Relaxed surfaces of Y3NiGe2 (Pnma)

Miller indices refer to the conventional cell with roughly a = 11.2 Å, b = 4.1 Å, c = 11.1 Å. A slab's termination, or an adsorbate's site, needn't be the most stable one. Unless it was free, the lattice is the bulk crystal's, which may come from another functional.

A (101) slab (16 Ge, 8 Ni and 24 Y atoms), relaxed in PBEsol:
48
Lattice="4.1262 0 0 0 15.8579 0 0 0 30.8056" pbc="T T F"
Y 1.032 4.736 7.729
Y 3.095 1.401 8.197
Ge 3.095 6.353 9.062
Y 1.032 8.411 9.092
Ni 3.095 3.906 9.326
Ge 3.095 14.595 9.254
Ge 1.032 2.605 9.74
Y 1.032 12.409 9.9
Ge 3.095 10.272 10.075
Y 1.032 15.71 10.941
Y 1.032 5.3 11.001
Ni 1.032 9.799 11.381
Ni 3.095 13.812 11.477
Y 3.095 2.525 11.934
Y 3.095 8.035 12.116
Y 3.095 11.306 12.822
Ge 1.032 13.392 12.759
Ge 3.095 5.217 13.105
Ni 1.032 3.877 13.52
Ge 1.032 9.343 13.829
Ge 1.032 1.429 13.858
Y 3.095 15.152 13.956
Y 1.032 6.351 14.872
Y 3.095 3.175 15.24
Y 1.032 12.428 15.565
Y 3.095 9.252 15.933
Y 1.032 0.451 16.85
Ge 3.095 14.174 16.948
Ge 3.095 6.26 16.976
Ni 3.095 11.726 17.286
Ge 1.032 10.386 17.7
Ge 3.095 2.211 18.046
Y 1.032 4.297 17.984
Y 1.032 7.568 18.69
Y 1.032 13.078 18.872
Ni 1.032 1.791 19.328
Ni 3.095 5.804 19.425
Y 3.095 10.303 19.804
Y 3.095 15.751 19.864
Ge 1.032 5.331 20.73
Y 3.095 3.194 20.905
Ge 3.095 12.998 21.066
Ni 1.032 11.697 21.48
Ge 1.032 1.008 21.551
Y 3.095 7.192 21.714
Ge 1.032 9.25 21.744
Y 1.032 14.202 22.609
Y 3.095 10.867 23.076

A (001) slab (8 Ge, 4 Ni and 12 Y atoms), relaxed in PBEsol:
24
Lattice="4.1262 0 0 0 11.2582 0 0 0 25.2585" pbc="T T F"
Y 3.095 8.038 7.756
Ge 3.095 10.888 7.896
Ni 1.032 9.758 8.365
Y 1.032 5.084 8.598
Y 1.032 1.343 9.027
Ge 3.095 3.521 9.844
Ge 1.032 7.799 9.891
Y 3.095 9.904 10.578
Ni 3.095 1.465 11.191
Y 3.095 6.288 11.339
Ge 1.032 0.27 11.847
Y 1.032 3.19 12.019
Y 1.032 8.819 13.24
Ge 1.032 5.899 13.412
Y 3.095 0.658 13.92
Ni 3.095 7.094 14.067
Y 3.095 4.275 14.681
Ge 1.032 2.17 15.368
Ge 3.095 9.15 15.415
Y 1.032 6.972 16.232
Y 1.032 10.714 16.66
Ni 1.032 4.129 16.894
Ge 3.095 5.259 17.363
Y 3.095 2.409 17.502

A (102) slab (24 Ge, 12 Ni and 36 Y atoms), relaxed in PBEsol with the first 47 atoms held:
72
Lattice="4.1262 0 0 0 25.134 0 0 0 32.9467" pbc="T T F"
Ge 3.095 10.546 12.01
Y 3.095 13.69 12.011
Y 3.095 19.95 11.964
Y 1.032 8.345 12.338
Ge 1.032 21.973 12.575
Y 1.032 16.84 12.653
Ni 1.032 5.481 12.85
Ge 3.095 0.646 12.99
Y 3.095 3.628 12.972
Ni 1.032 24.4 12.989
Y 1.032 11.259 14.07
Ge 1.032 14.241 14.053
Ni 3.095 15.621 14.054
Ni 3.095 9.407 14.192
Y 3.095 23.182 14.39
Ge 3.095 18.048 14.468
Y 3.095 6.542 14.704
Y 1.032 1.197 15.032
Ge 1.032 4.342 15.033
Y 1.032 20.071 15.079
Ge 1.032 8.572 15.292
Y 3.095 13.481 16.024
Y 1.032 16.455 16.021
Ge 3.095 21.363 16.753
Ge 3.095 0.46 17.012
Y 3.095 3.604 17.013
Y 3.095 9.864 16.966
Y 1.032 23.393 17.341
Ge 1.032 11.888 17.577
Y 1.032 6.754 17.655
Ni 1.032 20.529 17.853
Ni 1.032 14.314 17.991
Ge 3.095 15.694 17.992
Y 3.095 18.676 17.975
Y 1.032 1.174 19.073
Ge 1.032 4.156 19.055
Ni 3.095 5.536 19.056
Ni 3.095 24.455 19.195
Y 3.095 13.096 19.392
Ge 3.095 7.962 19.47
Y 3.095 21.591 19.707
Y 1.032 16.246 20.034
Ge 1.032 19.39 20.035
Y 1.032 9.985 20.081
Ge 1.032 23.621 20.294
Y 3.095 3.395 21.027
Y 1.032 6.369 21.023
Y 1.032 1.919 7.856
Ni 3.095 0.623 9.033
Ge 1.032 24.53 9.126
Ge 3.095 3.042 9.576
Y 1.032 4.985 10.19
Y 3.095 23.536 10.915
Y 1.032 1.458 11.114
Ge 3.095 6.325 11.758
Ge 3.095 11.308 21.728
Y 3.095 18.547 21.871
Y 3.095 25.005 21.855
Ge 3.095 15.516 21.982
Y 1.032 13.324 22.218
Ge 1.032 1.811 22.554
Y 3.095 8.591 22.799
Ni 1.032 10.572 22.85
Ni 1.032 4.222 23.052
Ge 3.095 5.583 23.065
Y 1.032 16.178 23.992
Ni 3.095 14.347 24.179
Y 3.095 2.938 24.312
Ge 1.032 9.144 24.735
Y 3.095 11.453 24.784
Y 1.032 6.271 24.9
Ge 1.032 13.495 25.073

A (201) slab (24 Ge, 12 Ni and 36 Y atoms), relaxed in PBEsol:
72
Lattice="4.1262 0 0 0 25.013 0 0 0 31.4938" pbc="T T F"
Ge 3.095 1.856 7.829
Y 1.032 3.45 9.027
Y 3.095 6.437 9.036
Y 1.032 0.003 9.064
Ge 3.095 9.246 9.434
Y 1.032 17.011 9.458
Y 1.032 20.948 9.567
Ge 3.095 23.025 9.912
Ni 1.032 8.065 9.961
Ni 3.095 1.883 10.165
Ge 3.095 18.983 10.195
Y 1.032 10.785 10.716
Y 3.095 13.967 10.939
Ge 1.032 5.85 11.112
Ni 3.095 16.729 11.204
Ni 1.032 23.005 11.299
Ge 1.032 1.873 11.503
Y 3.095 3.929 12.035
Y 3.095 7.882 12.013
Ge 1.032 15.642 12.06
Y 3.095 24.906 12.167
Y 1.032 18.6 12.369
Y 3.095 21.572 12.558
Ge 3.095 11.466 12.705
Ge 1.032 23.366 13.768
Y 1.032 13.288 13.924
Y 3.095 16.24 14.142
Y 1.032 9.9 14.297
Y 1.032 1.811 14.436
Y 1.032 5.869 14.421
Ge 3.095 19.199 14.379
Ge 3.095 7.896 14.975
Ni 3.095 11.873 15.129
Ge 3.095 3.894 15.176
Ni 1.032 18.073 15.201
Y 1.032 20.851 15.694
Y 3.095 23.946 15.8
Ni 3.095 1.711 16.292
Ge 1.032 15.891 16.318
Ni 1.032 7.911 16.365
Ge 1.032 11.888 16.519
Ge 1.032 0.585 17.114
Y 3.095 13.915 17.073
Y 3.095 17.973 17.058
Y 3.095 9.884 17.197
Y 1.032 3.544 17.352
Y 3.095 6.496 17.57
Ge 3.095 21.431 17.726
Ge 1.032 8.318 18.789
Y 1.032 23.225 18.935
Y 3.095 1.185 19.124
Y 1.032 19.891 19.327
Ge 3.095 4.142 19.434
Y 1.032 11.902 19.481
Y 1.032 15.855 19.458
Ge 3.095 17.911 19.991
Ni 3.095 21.793 20.195
Ni 1.032 3.055 20.29
Ge 3.095 13.934 20.382
Y 1.032 5.817 20.555
Y 3.095 9 20.778
Ge 1.032 0.802 21.299
Ni 1.032 17.901 21.329
Ni 3.095 11.719 21.532
Ge 1.032 21.772 21.582
Y 3.095 23.85 21.927
Y 3.095 2.773 22.035
Ge 1.032 10.539 22.06
Y 3.095 19.781 22.43
Y 1.032 13.347 22.457
Y 3.095 16.334 22.467
Ge 1.032 17.928 23.665
